Relaxed point defects in CaZr2O5 (Cmcm)

Each is one defect in a periodic cell, named by the atoms that it adds and removes. Nearby atoms may have rearranged, and its site needn't be the most stable one. Unless it was free, the lattice is the bulk crystal's, which may come from another functional.

Ca in place of one O atom (Ca11O49Zr20, charge +2), loosely relaxed in r2SCAN:
80
Lattice="0 -10.7801 0 0 0 11.0036 -9.9562 -5.3901 0" pbc="T T T"
O -5.996 -12.893 0.664
Zr -7.99 -12.255 0.737
O -7.967 -7.504 0.688
O -3.96 -7.505 0.665
Zr -1.965 -6.865 0.735
O -1.99 -2.114 0.687
Zr -4.003 -12.229 0.76
Zr -5.954 -6.839 0.759
Zr -0.001 -1.42 0.765
O -7.883 -10.322 1.188
O -3.978 -10.305 1.2
O -0.012 -10.29 1.186
O -5.981 -4.915 1.2
O -2.063 -4.932 1.188
O -8.001 -12.918 2.762
Ca 0 -8.755 2.767
Ca -7.948 -8.745 2.782
Ca -3.963 -8.734 2.78
O -5.96 -7.561 2.779
O -1.955 -7.527 2.762
Ca -2.007 -3.355 2.782
Ca -5.992 -3.344 2.779
O -3.995 -2.171 2.78
O 0.001 -2.178 2.786
O -9.953 -15.691 4.362
O -7.827 -10.326 4.374
O -3.973 -10.302 4.366
O -5.98 -4.911 4.365
O -2.13 -4.935 4.375
Zr -7.983 -12.256 4.806
Zr -4.005 -12.227 4.8
O 0 -7.538 4.846
Zr -1.972 -6.866 4.806
Zr -5.95 -6.837 4.799
Zr 0.001 -1.435 4.794
O -5.997 -12.877 4.889
O -7.965 -7.506 4.877
O -3.96 -7.487 4.889
O -1.991 -2.116 4.877
O -7.955 -14.083 6.202
Zr -3.988 -9.381 6.248
Zr -7.93 -9.323 6.167
Zr -0.001 -9.338 6.243
O -5.963 -8.703 6.191
O -2.001 -8.693 6.201
Zr -5.97 -3.991 6.247
Zr -2.026 -3.932 6.167
O 0 -3.354 6.208
O -3.993 -3.312 6.192
O -8.278 -11.262 6.733
O -4.002 -11.308 6.698
O -5.957 -5.918 6.698
O -1.678 -5.872 6.734
O -0.004 -0.488 6.688
Ca -7.863 -12.923 8.277
Ca -3.942 -12.884 8.286
O -8.046 -8.778 8.278
O -4.023 -8.673 8.288
O 0 -8.545 8.271
Ca -6.014 -7.494 8.285
Ca -2.093 -7.533 8.276
Ca 0 -5.225 8.288
O -1.909 -3.387 8.279
O -5.933 -3.283 8.289
Ca 0.001 -1.999 8.277
O -8.27 -11.266 9.831
O -1.685 -5.876 9.83
O -3.987 -11.305 9.871
O -9.947 -5.899 9.879
O -5.965 -5.914 9.87
Zr -3.981 -9.375 10.326
Zr -0.001 -9.336 10.279
Zr -5.976 -3.984 10.324
O 0 -3.354 10.335
O -7.977 -14.066 10.37
Zr -7.938 -9.321 10.402
O -5.968 -8.711 10.375
O -1.979 -8.674 10.369
Zr -2.017 -3.93 10.401
O -3.988 -3.322 10.377

Ca in place of one O atom (Ca11O49Zr20, charge +4), loosely relaxed in r2SCAN:
80
Lattice="0 -10.7801 0 0 0 11.0036 -9.9562 -5.3901 0" pbc="T T T"
O -9.935 -12.945 0.646
Zr -3.998 -12.255 0.608
O -7.925 -7.558 0.617
O -5.955 -12.858 0.652
Zr -7.904 -12.19 0.703
O -3.993 -7.488 0.652
Zr -9.916 -7.195 0.705
Zr -5.971 -6.804 0.693
Zr -2.025 -6.841 0.709
O -2.011 -2.148 0.662
O -8.004 -10.27 1.121
O -5.981 -4.877 1.131
O -1.953 -4.916 1.117
O -3.571 -10.323 1.183
O -7.924 -12.909 2.719
O -3.895 -12.77 2.74
Ca -7.932 -8.742 2.747
Ca -4.085 -8.66 2.72
O -1.98 -7.645 2.713
O -6.011 -7.514 2.718
Ca -2.067 -3.455 2.741
Ca -5.92 -3.308 2.724
O -0.084 -2.044 2.718
Ca -9.86 -13.981 2.763
Ca -2.104 -11.049 2.856
O -0.273 -10.327 4.2
O -7.91 -10.271 4.315
O -3.687 -10.323 4.286
O -5.938 -4.883 4.303
O -1.963 -4.913 4.327
O -9.948 -12.889 4.771
O -5.994 -12.886 4.819
Zr -7.947 -12.192 4.761
O -7.962 -7.489 4.805
O -3.988 -7.498 4.793
Zr -5.969 -6.805 4.751
Zr -2.007 -6.844 4.753
O -1.985 -2.017 4.766
Zr -4.051 -12.271 4.883
Zr -9.909 -6.868 4.872
O -7.983 -14.092 6.095
Zr -0.014 -9.293 6.134
O -5.95 -8.697 6.111
O -1.981 -8.646 6.141
O -3.969 -3.29 6.127
Zr -7.927 -9.341 6.196
Zr -3.973 -9.321 6.195
Zr -5.993 -3.981 6.201
Zr -1.994 -3.968 6.204
O 0 -3.255 6.165
O -7.995 -11.261 6.628
O -4.145 -11.25 6.645
O -6.005 -5.899 6.634
O -2.019 -5.874 6.629
O -9.864 -5.838 6.648
O -9.947 -13.988 8.175
Ca -7.882 -12.802 8.179
Ca -4.008 -12.829 8.227
O -3.952 -8.665 8.225
O -7.955 -8.6 8.225
Ca -9.932 -7.47 8.201
Ca -5.939 -7.448 8.219
Ca -2.04 -7.405 8.188
O -5.961 -3.26 8.21
O -1.974 -3.2 8.225
O -7.912 -11.291 9.804
O -4.084 -11.256 9.828
O -6.02 -5.895 9.81
O -2.004 -5.897 9.808
Zr -9.938 -14.417 10.146
Zr -7.876 -9.376 10.21
Zr -3.945 -9.326 10.247
Zr -5.981 -3.97 10.234
Zr -2.03 -3.991 10.21
O -7.936 -14.019 10.302
O -9.947 -8.67 10.269
O -5.922 -8.726 10.332
O -1.986 -8.589 10.286
O -3.986 -3.303 10.304
O -0.059 -0.043 10.903

Ca in place of one O atom (Ca11O49Zr20, charge -2), loosely relaxed in r2SCAN:
80
Lattice="0 -10.7801 0 0 0 11.0036 -9.9562 -5.3901 0" pbc="T T T"
Zr -8.135 -12.246 0.642
Zr -1.785 -6.89 0.627
O -6.024 -12.873 0.686
O -3.928 -7.493 0.688
Zr -0.001 -1.471 0.675
Zr -4.049 -12.212 0.765
O -7.913 -7.476 0.77
Zr -5.9 -6.831 0.754
O -2.04 -2.093 0.765
O -9.913 -15.753 1.234
O -8.115 -10.313 1.188
O -4.063 -10.29 1.223
O -5.866 -4.902 1.217
O -1.854 -4.933 1.171
O -7.999 -12.918 2.809
Ca -7.941 -8.75 2.777
Ca -3.918 -8.693 2.764
Ca 0 -8.746 2.765
O -5.931 -7.571 2.806
O -1.951 -7.507 2.82
Ca -2.015 -3.372 2.773
Ca -6.029 -3.298 2.765
O -0.002 -2.257 2.789
O -4.018 -2.187 2.804
O -9.934 -15.731 4.318
O -3.947 -10.303 4.342
O -5.97 -4.909 4.347
O -7.845 -10.326 4.383
O -2.126 -4.934 4.393
Zr -7.986 -12.259 4.798
Zr -3.995 -12.227 4.793
Zr -1.96 -6.876 4.8
Zr -5.958 -6.841 4.795
Zr -0.002 -1.472 4.751
O -9.953 -12.932 4.863
O -5.987 -12.87 4.905
O -7.953 -7.499 4.862
O -3.968 -7.473 4.917
O -2.004 -2.119 4.863
O -7.946 -14.1 6.169
Zr -0.002 -9.369 6.228
Zr -7.958 -9.336 6.217
O -5.976 -8.711 6.174
O -2 -8.712 6.163
Zr -5.967 -3.976 6.24
Zr -1.999 -3.946 6.215
O -3.989 -3.322 6.189
O -0.005 -3.33 6.161
Zr -3.995 -9.364 6.251
O -0.022 -0.531 6.648
O -4.025 -11.295 6.703
O -5.976 -5.908 6.698
O -8.272 -11.273 6.772
O -1.651 -5.871 6.768
O -9.945 -14.135 8.192
O -8.044 -8.707 8.25
O -1.938 -3.3 8.247
Ca -7.937 -12.984 8.297
Ca -3.965 -12.869 8.285
O -4.007 -8.65 8.255
Ca -2.006 -7.596 8.29
Ca -6.007 -7.492 8.28
O -5.952 -3.293 8.267
Ca -0.011 -1.985 8.27
Ca -9.938 -10.677 8.591
O -2.044 -5.801 9.745
O -7.9 -11.197 9.756
O -3.98 -11.287 9.863
O -6.01 -5.896 9.868
O -0.049 -0.513 9.882
O -0.008 -3.426 10.241
Zr -3.986 -9.35 10.322
Zr -5.982 -3.957 10.341
O -7.942 -14.112 10.396
Zr -7.902 -9.279 10.414
Zr -0.009 -9.248 10.419
O -2.026 -8.728 10.356
O -5.94 -8.642 10.351
Zr -2.056 -3.898 10.415
O -4.026 -3.258 10.362

Ca in place of one O atom (Ca11O49Zr20, charge -4), loosely relaxed in r2SCAN:
80
Lattice="0 -10.7801 0 0 0 11.0036 -9.9562 -5.3901 0" pbc="T T T"
Zr -3.99 -12.288 0.63
O -7.942 -7.648 0.638
O -5.963 -12.953 0.679
O -9.908 -12.888 0.706
Zr -7.936 -12.256 0.715
O -3.983 -7.495 0.685
Zr -1.97 -6.893 0.725
O -2.02 -2.077 0.71
Zr -6.065 -6.751 0.765
Zr -9.754 -6.658 0.756
O -5.379 -4.884 1.084
O -7.812 -10.332 1.167
O -3.838 -10.328 1.217
O -0.783 -10.189 1.201
O -1.939 -4.946 1.163
Ca -9.756 -14.267 2.749
Ca -8.021 -8.75 2.746
Ca -5.968 -3.491 2.746
O -7.889 -12.908 2.75
O -3.936 -12.839 2.753
Ca -2.096 -11.019 2.768
Ca -4.059 -8.623 2.756
O -5.998 -7.569 2.752
O -1.982 -7.592 2.752
Ca -1.946 -3.405 2.75
O -7.822 -10.333 4.327
O -3.814 -10.328 4.287
O -0.728 -10.193 4.324
O -1.916 -4.946 4.339
O -5.344 -4.883 4.388
Zr -6.075 -6.734 4.726
O -5.971 -12.958 4.809
O -9.909 -12.888 4.799
Zr -7.94 -12.252 4.788
O -3.967 -7.51 4.827
Zr -1.967 -6.89 4.785
Zr -9.749 -6.673 4.756
O -2.017 -2.069 4.797
Zr -3.998 -12.294 4.871
O -7.94 -7.655 4.857
Zr -9.901 -14.825 6.161
O -7.927 -13.989 6.225
Zr -7.935 -9.35 6.214
Zr -3.946 -9.298 6.186
O -9.93 -8.769 6.206
O -5.931 -8.683 6.15
O -1.998 -8.64 6.195
Zr -5.992 -3.988 6.183
Zr -1.945 -3.949 6.194
O -3.955 -3.261 6.209
O -7.962 -11.286 6.672
O -4.122 -11.249 6.659
O -6.055 -5.907 6.674
O -1.991 -5.883 6.673
O -0.175 -0.543 6.711
O -9.914 -14.106 8.248
Ca -3.96 -12.849 8.245
Ca -9.949 -7.502 8.249
O -1.987 -3.267 8.249
Ca -7.982 -12.884 8.257
O -7.903 -8.638 8.25
O -3.951 -8.642 8.255
Ca -5.938 -7.469 8.253
Ca -1.891 -7.505 8.256
O -5.93 -3.283 8.25
O -7.975 -11.287 9.835
O -4.09 -11.251 9.839
O -6.139 -5.902 9.837
O -1.996 -5.887 9.835
O -0.213 -0.552 9.791
O -7.917 -14.004 10.299
Zr -7.94 -9.351 10.287
Zr -3.949 -9.304 10.319
O -9.932 -8.79 10.287
O -2.011 -8.634 10.331
Zr -5.979 -3.971 10.286
Zr -1.944 -3.955 10.309
O -3.954 -3.265 10.279
Zr -9.907 -14.843 10.384
O -5.93 -8.679 10.353

Ca in place of one O atom (Ca11O49Zr20, charge +3, atomic moments summing to 0.3 μB), loosely relaxed in r2SCAN:
80
Lattice="0 -10.7801 0 0 0 11.0036 -9.9562 -5.3901 0" pbc="T T T"
O -9.938 -12.968 0.645
O -5.974 -12.872 0.649
Zr -4.011 -12.255 0.623
O -7.951 -7.506 0.642
Zr -9.918 -6.979 0.635
Zr -7.943 -12.206 0.699
O -3.98 -7.496 0.654
Zr -1.989 -6.857 0.706
Zr -5.966 -6.809 0.704
O -1.992 -2.084 0.667
O -7.985 -10.28 1.145
O -5.965 -4.882 1.146
O -1.944 -4.925 1.134
O -3.624 -10.324 1.195
Ca -9.865 -14.023 2.744
O -7.929 -12.91 2.728
O -3.89 -12.791 2.742
Ca -7.983 -8.707 2.738
Ca -4.075 -8.654 2.732
O -1.98 -7.623 2.729
O -6.012 -7.52 2.728
Ca -2.009 -3.433 2.734
Ca -5.926 -3.306 2.734
O -0.089 -1.973 2.71
Ca -2.055 -11.043 2.825
O -7.962 -10.258 4.321
O -3.688 -10.318 4.291
O -0.301 -10.304 4.256
O -5.945 -4.88 4.317
O -1.959 -4.899 4.338
O -9.948 -12.88 4.786
O -5.988 -12.872 4.823
Zr -7.955 -12.183 4.76
O -7.959 -7.48 4.814
O -3.987 -7.489 4.808
Zr -5.971 -6.807 4.761
Zr -1.998 -6.831 4.76
O -1.984 -2.018 4.782
Zr -4.037 -12.262 4.878
Zr -9.91 -6.857 4.867
O -7.98 -14.083 6.107
O -5.957 -8.695 6.12
O -3.969 -3.283 6.142
Zr -7.944 -9.335 6.216
Zr -3.973 -9.317 6.203
Zr -0.014 -9.293 6.151
O -1.987 -8.639 6.16
Zr -5.992 -3.97 6.213
Zr -1.982 -3.957 6.227
O 0 -3.248 6.161
O -7.97 -11.26 6.64
O -6 -5.891 6.646
O -2.007 -5.868 6.646
O -9.831 -5.831 6.642
O -4.119 -11.248 6.653
O -9.953 -13.983 8.209
Ca -7.913 -12.812 8.206
Ca -3.999 -12.829 8.243
O -3.963 -8.659 8.238
O -7.962 -8.608 8.245
Ca -5.956 -7.451 8.233
Ca -2.023 -7.415 8.215
O -5.964 -3.25 8.227
O -1.97 -3.201 8.245
Ca -9.929 -7.389 8.267
O -7.949 -11.285 9.816
O -4.118 -11.255 9.84
O -5.986 -5.896 9.821
O -1.999 -5.895 9.82
O -9.92 -5.79 9.999
Zr -9.945 -14.602 10.142
Zr -7.916 -9.367 10.247
Zr -5.98 -3.973 10.25
Zr -2.002 -3.984 10.24
O -7.957 -14.073 10.318
Zr -3.958 -9.326 10.265
O -9.951 -8.663 10.337
O -1.977 -8.652 10.296
O -3.974 -3.299 10.329
O -5.944 -8.713 10.358

Ca in place of one O atom (Ca11O49Zr20, charge -1, atomic moments summing to 0.6 μB), loosely relaxed in r2SCAN:
80
Lattice="0 -10.7801 0 0 0 11.0036 -9.9562 -5.3901 0" pbc="T T T"
Zr -1.639 -6.874 0.64
O -5.986 -12.885 0.671
Zr -8.313 -12.265 0.651
Zr -4.06 -12.218 0.743
O -7.951 -7.495 0.706
O -3.978 -7.497 0.673
Zr -5.895 -6.821 0.741
O -2.006 -2.108 0.711
Zr 0.001 -1.452 0.731
O -9.939 -15.758 1.25
O -7.986 -10.294 1.166
O -4.078 -10.282 1.209
O -5.87 -4.89 1.211
O -1.966 -4.903 1.165
Ca -3.93 -8.672 2.747
Ca -6.019 -3.287 2.749
Ca -9.951 -14.16 2.782
O -8.009 -12.939 2.828
O -3.997 -12.937 2.795
Ca -7.941 -8.767 2.771
O -1.936 -7.551 2.824
O -5.963 -7.547 2.794
Ca -2.018 -3.38 2.773
O -0.001 -2.251 2.804
O -9.948 -15.739 4.343
O -7.806 -10.33 4.393
O -3.964 -10.286 4.35
O -5.984 -4.896 4.354
O -2.15 -4.943 4.395
Zr -7.989 -12.27 4.784
Zr -3.992 -12.219 4.79
Zr -9.955 -6.867 4.775
Zr -1.966 -6.885 4.778
Zr -5.96 -6.829 4.79
O -9.954 -12.941 4.883
O -5.982 -12.862 4.906
O -7.954 -7.51 4.88
O -3.975 -7.472 4.904
O -2.001 -2.119 4.881
O -7.946 -14.098 6.175
Zr -3.996 -9.357 6.243
Zr 0.001 -9.366 6.239
Zr -7.953 -9.342 6.209
O -5.972 -8.701 6.188
O -2.008 -8.711 6.171
Zr -5.962 -3.967 6.245
Zr -2.007 -3.953 6.21
O -0.001 -3.353 6.166
O -3.986 -3.309 6.191
O -4.016 -11.289 6.691
O -5.954 -5.897 6.692
O -0.002 -0.531 6.667
O -8.306 -11.265 6.767
O -1.65 -5.876 6.765
O -8.019 -8.706 8.247
O 0 -8.723 8.203
O -1.94 -3.317 8.246
Ca -7.926 -12.972 8.297
Ca -3.949 -12.85 8.288
O -4.011 -8.653 8.271
Ca -2.034 -7.586 8.292
Ca -6.005 -7.463 8.287
O -5.945 -3.26 8.277
Ca -0.002 -2.016 8.279
Ca 0 -5.311 8.488
O -8.004 -11.202 9.746
O -1.947 -5.814 9.739
O -3.93 -11.262 9.876
O -6.034 -5.871 9.87
O -0.025 -0.57 9.901
O -0.003 -3.442 10.258
O -7.969 -14.098 10.398
Zr -7.895 -9.316 10.424
Zr -3.969 -9.315 10.36
Zr 0 -9.306 10.366
O -5.95 -8.651 10.35
O -1.985 -8.701 10.391
Zr -5.984 -3.929 10.361
Zr -2.064 -3.935 10.426
O -4.004 -3.263 10.353

Ca in place of one O atom (Ca11O49Zr20, charge -3, atomic moments summing to 0.5 μB), relaxed in r2SCAN:
80
Lattice="0 -10.7801 0 0 0 11.0036 -9.9562 -5.3901 0" pbc="T T T"
O -5.959 -12.933 0.645
Zr -4 -12.298 0.642
O -7.904 -7.598 0.599
O -9.922 -12.875 0.674
Zr -7.929 -12.242 0.732
O -3.988 -7.517 0.655
Zr -1.976 -6.886 0.727
Zr -6.003 -6.848 0.729
O -2.012 -2.099 0.658
Zr -9.888 -6.856 0.837
O -0.568 -10.226 1.139
O -5.749 -4.911 1.127
O -7.786 -10.322 1.165
O -3.787 -10.328 1.193
O -2.062 -4.956 1.163
O -7.892 -12.913 2.735
O -3.924 -12.822 2.728
Ca -2.07 -10.948 2.742
O -5.997 -7.558 2.726
O -1.984 -7.626 2.729
Ca -9.785 -14.197 2.754
Ca -8.006 -8.742 2.751
Ca -4.072 -8.641 2.763
Ca -5.951 -3.441 2.784
Ca -1.929 -3.404 2.767
O -7.847 -10.33 4.34
O -3.821 -10.329 4.285
O -0.725 -10.17 4.307
O -1.919 -4.936 4.346
O -5.331 -4.868 4.397
Zr -6.082 -6.718 4.721
O -9.92 -12.872 4.783
O -5.977 -12.94 4.818
Zr -7.949 -12.241 4.812
O -3.981 -7.498 4.809
Zr -1.985 -6.876 4.791
Zr -9.76 -6.674 4.76
O -2.019 -2.076 4.803
Zr -3.989 -12.293 4.882
O -7.939 -7.653 4.882
Zr -9.907 -14.823 6.115
O -7.95 -13.987 6.243
Zr -7.945 -9.346 6.218
Zr -3.956 -9.304 6.169
O -9.933 -8.745 6.236
O -5.934 -8.7 6.161
O -2.011 -8.622 6.185
Zr -6 -3.984 6.177
Zr -1.942 -3.931 6.192
O -3.959 -3.262 6.229
O -7.98 -11.291 6.685
O -4.086 -11.252 6.663
O -6.097 -5.899 6.667
O -2 -5.868 6.668
O -0.212 -0.513 6.738
Ca -3.974 -12.86 8.243
Ca -5.948 -7.477 8.227
Ca -1.935 -7.476 8.227
O -9.951 -14.066 8.307
Ca -7.987 -12.882 8.267
O -7.915 -8.644 8.268
O -3.956 -8.646 8.252
Ca -9.922 -7.448 8.284
O -5.961 -3.264 8.264
O -1.978 -3.233 8.278
O -7.985 -11.309 9.845
O -4.065 -11.271 9.828
O -6.034 -5.914 9.819
O -1.947 -5.902 9.831
O -9.675 -5.884 9.895
Zr -7.944 -9.359 10.281
Zr -0.002 -9.381 10.286
Zr -3.957 -9.33 10.274
O -9.938 -8.775 10.314
O -5.926 -8.722 10.331
O -2.006 -8.652 10.3
Zr -5.963 -3.989 10.258
Zr -1.951 -3.976 10.287
O -3.967 -3.307 10.308
O -7.947 -14.138 10.417

Ca in place of one Zr atom (Ca11O50Zr19, charge -1, atomic moments summing to 0.9 μB), loosely relaxed in r2SCAN:
80
Lattice="0 -10.7801 0 0 0 11.0036 -9.9562 -5.3901 0" pbc="T T T"
O -7.969 -7.485 0.639
O -1.986 -2.094 0.639
O -9.954 -12.873 0.689
O -5.955 -12.857 0.654
Zr -7.953 -12.229 0.73
Zr -3.971 -12.207 0.719
O -3.999 -7.467 0.653
Zr -9.955 -6.831 0.709
Zr -5.982 -6.819 0.719
Zr -1.998 -6.841 0.73
O -9.953 -15.71 1.237
O -7.98 -10.297 1.158
O -4.022 -10.285 1.174
O -5.928 -4.895 1.173
O -1.969 -4.908 1.156
O -7.943 -12.955 2.741
O -3.959 -12.921 2.727
Ca -7.933 -8.757 2.732
Ca -4.009 -8.705 2.747
O -9.955 -7.643 2.701
O -2.011 -7.565 2.741
O -5.995 -7.53 2.727
Ca -2.02 -3.367 2.731
Ca -5.945 -3.316 2.747
Ca -9.955 -14.094 2.789
O 0 -10.458 4.279
O -7.891 -10.293 4.342
O -3.994 -10.274 4.326
O -5.961 -4.884 4.327
O -2.066 -4.903 4.342
O -9.955 -12.76 4.749
Zr 0.001 -1.622 4.739
O -5.917 -12.844 4.79
Zr -7.948 -12.236 4.799
Zr -3.964 -12.202 4.78
O -7.947 -7.555 4.805
O -4.038 -7.453 4.789
Zr -5.99 -6.813 4.78
Zr -2.005 -6.846 4.799
O -2.008 -2.164 4.805
O -9.955 -8.763 6.144
O -7.826 -13.947 6.154
Zr -7.938 -9.359 6.215
Zr -3.985 -9.322 6.21
O -5.974 -8.665 6.181
O -2.131 -8.556 6.155
Zr -2.015 -3.968 6.215
Zr -5.971 -3.929 6.211
O -3.98 -3.274 6.18
Ca 0 -9.222 6.296
O 0.001 -0.624 6.494
O -7.948 -11.263 6.686
O -3.924 -11.266 6.661
O -6.028 -5.875 6.661
O -2.004 -5.873 6.686
Ca -0.001 -2.045 8.234
Ca -7.949 -12.849 8.26
Ca -3.975 -12.83 8.251
O -7.973 -8.612 8.254
O -4.008 -8.634 8.283
Ca -2.005 -7.458 8.261
Ca -5.981 -7.44 8.251
O -5.946 -3.244 8.283
O -1.984 -3.222 8.254
O -9.955 -13.881 8.467
O -7.933 -11.279 9.839
O -3.962 -11.268 9.834
O -5.997 -5.877 9.835
O -2.027 -5.888 9.84
O -0.001 -0.478 9.836
Zr -7.967 -9.351 10.272
Zr -3.995 -9.34 10.286
Zr -0.001 -9.311 10.313
O -9.955 -8.691 10.32
Zr -1.988 -3.96 10.272
Zr -5.962 -3.948 10.286
O -7.939 -14.087 10.41
O -5.987 -8.69 10.353
O -2.016 -8.697 10.409
O -3.967 -3.3 10.354

Zr in place of one O atom (Ca10O49Zr21, charge +2, atomic moments summing to 1.3 μB), loosely relaxed in r2SCAN:
80
Lattice="0 -10.7801 0 0 0 11.0036 -9.9562 -5.3901 0" pbc="T T T"
O -9.954 -12.94 0.646
Zr -4.029 -12.252 0.603
O -3.97 -7.501 0.638
O -5.997 -12.883 0.657
Zr -7.97 -12.215 0.702
O -7.938 -7.493 0.673
Zr -9.897 -6.786 0.669
Zr -5.966 -6.817 0.713
Zr -1.979 -6.841 0.684
O -2.005 -1.959 0.829
O -5.841 -4.883 1.138
O -1.923 -4.899 1.097
O -7.96 -10.286 1.16
O -3.601 -10.341 1.218
O -7.968 -12.937 2.727
O -3.915 -12.782 2.739
Ca -7.994 -8.689 2.728
Ca -3.961 -8.66 2.725
Ca -0.001 -8.73 2.706
O -5.969 -7.548 2.735
O -1.977 -7.454 2.726
Ca -1.985 -3.483 2.726
Ca -5.957 -3.314 2.724
Zr -2.055 -11.335 2.792
O -0.103 -1.944 2.77
O -7.991 -10.271 4.311
O -3.617 -10.33 4.263
O -0.433 -10.346 4.267
O -5.944 -4.892 4.31
O -1.968 -4.894 4.365
Zr -7.98 -12.209 4.732
Zr -5.952 -6.824 4.748
O -1.986 -2.004 4.733
O -5.996 -12.873 4.807
O -7.936 -7.487 4.81
O -3.965 -7.502 4.82
O 0 -7.522 4.805
Zr -1.977 -6.833 4.768
Zr -4.042 -12.261 4.873
Zr -9.894 -6.866 4.883
O -7.972 -14.098 6.094
O -5.947 -8.711 6.111
O -3.966 -3.274 6.132
Zr -7.94 -9.354 6.216
Zr -3.955 -9.304 6.201
Zr -0.013 -9.3 6.184
O -1.989 -8.635 6.181
Zr -5.992 -3.973 6.208
Zr -1.979 -3.964 6.242
O 0 -3.261 6.155
O -7.968 -11.277 6.63
O -4.12 -11.239 6.639
O -5.958 -5.896 6.641
O -9.756 -5.836 6.644
O -1.98 -5.864 6.67
O -9.945 -14.009 8.19
Ca -7.938 -12.821 8.223
Ca -3.999 -12.815 8.239
O -3.965 -8.654 8.238
O -7.953 -8.626 8.238
Ca -5.966 -7.455 8.238
Ca -1.988 -7.433 8.23
O -5.954 -3.246 8.219
O -1.979 -3.178 8.229
Ca -9.921 -7.398 8.271
O -8.011 -11.265 9.827
O -4.159 -11.234 9.836
O -6.031 -5.889 9.822
O -1.996 -5.855 9.788
O -0.123 -0.421 9.877
Zr -9.953 -14.654 10.221
Zr -1.962 -3.958 10.236
O -7.945 -14.066 10.299
Zr -7.959 -9.338 10.278
Zr -3.957 -9.306 10.27
O -1.985 -8.625 10.286
Zr -5.981 -3.964 10.255
O -3.948 -3.259 10.322
O -0.005 -3.247 10.323
O -5.95 -8.704 10.362

Zr in place of one O atom (Ca10O49Zr21, charge +4), loosely relaxed in r2SCAN:
80
Lattice="0 -10.7801 0 0 0 11.0036 -9.9562 -5.3901 0" pbc="T T T"
Zr -4.001 -12.289 0.613
Zr -9.926 -6.896 0.568
O -9.941 -12.944 0.67
O -5.958 -12.893 0.681
Zr -7.939 -12.229 0.724
O -7.981 -7.49 0.727
O -3.979 -7.542 0.672
Zr -1.985 -6.868 0.724
Zr -5.973 -6.828 0.732
O -1.969 -2.058 0.753
O -1.967 -4.937 1.13
O -7.934 -10.303 1.16
O -5.93 -4.9 1.169
O -3.444 -10.382 1.284
O -0.535 -10.4 1.33
O -3.796 -12.734 2.749
Ca -9.858 -14.045 2.752
O -7.911 -12.94 2.751
Zr -1.957 -11.1 2.751
Ca -7.926 -8.772 2.751
Ca -4.039 -8.67 2.752
O -5.988 -7.555 2.751
O -1.975 -7.602 2.751
Ca -2.019 -3.507 2.751
Ca -5.914 -3.328 2.751
O -3.447 -10.381 4.216
O -0.534 -10.399 4.171
O -7.936 -10.303 4.342
O -5.93 -4.9 4.333
O -1.969 -4.938 4.371
O -1.968 -2.062 4.749
O -9.94 -12.944 4.833
O -5.957 -12.892 4.82
Zr -7.938 -12.229 4.778
O -7.983 -7.49 4.774
O -3.98 -7.541 4.832
Zr -1.985 -6.87 4.778
Zr -5.975 -6.828 4.77
Zr -3.999 -12.287 4.887
Zr -9.928 -6.894 4.934
O -7.969 -14.113 6.13
O -5.957 -8.717 6.117
Zr -7.936 -9.387 6.233
Zr -3.958 -9.301 6.233
O -1.985 -8.647 6.212
Zr -5.979 -3.992 6.233
O -3.953 -3.285 6.155
O 0 -3.28 6.163
Zr -0.017 -9.269 6.251
Zr -1.984 -4.004 6.26
O -4.13 -11.237 6.619
O -9.815 -5.823 6.629
O -7.972 -11.302 6.664
O -5.994 -5.913 6.657
O -1.991 -5.901 6.675
Ca -7.92 -12.844 8.253
Ca -4 -12.814 8.253
O -7.958 -8.651 8.253
O -3.973 -8.675 8.251
O 0.001 -8.642 8.253
Ca -5.985 -7.457 8.253
Ca -9.913 -7.435 8.252
Ca -2.003 -7.427 8.253
O -5.95 -3.262 8.253
O -1.976 -3.207 8.252
O -7.973 -11.302 9.842
O -5.994 -5.913 9.848
O -1.993 -5.901 9.83
O -4.13 -11.235 9.887
O -9.815 -5.823 9.878
Zr -1.983 -4.004 10.243
Zr -7.936 -9.387 10.272
Zr -3.958 -9.298 10.27
Zr -0.016 -9.268 10.255
O -1.985 -8.646 10.294
Zr -5.979 -3.992 10.272
O -3.953 -3.285 10.35
O 0 -3.28 10.342
O -7.968 -14.112 10.376
O -5.957 -8.716 10.389
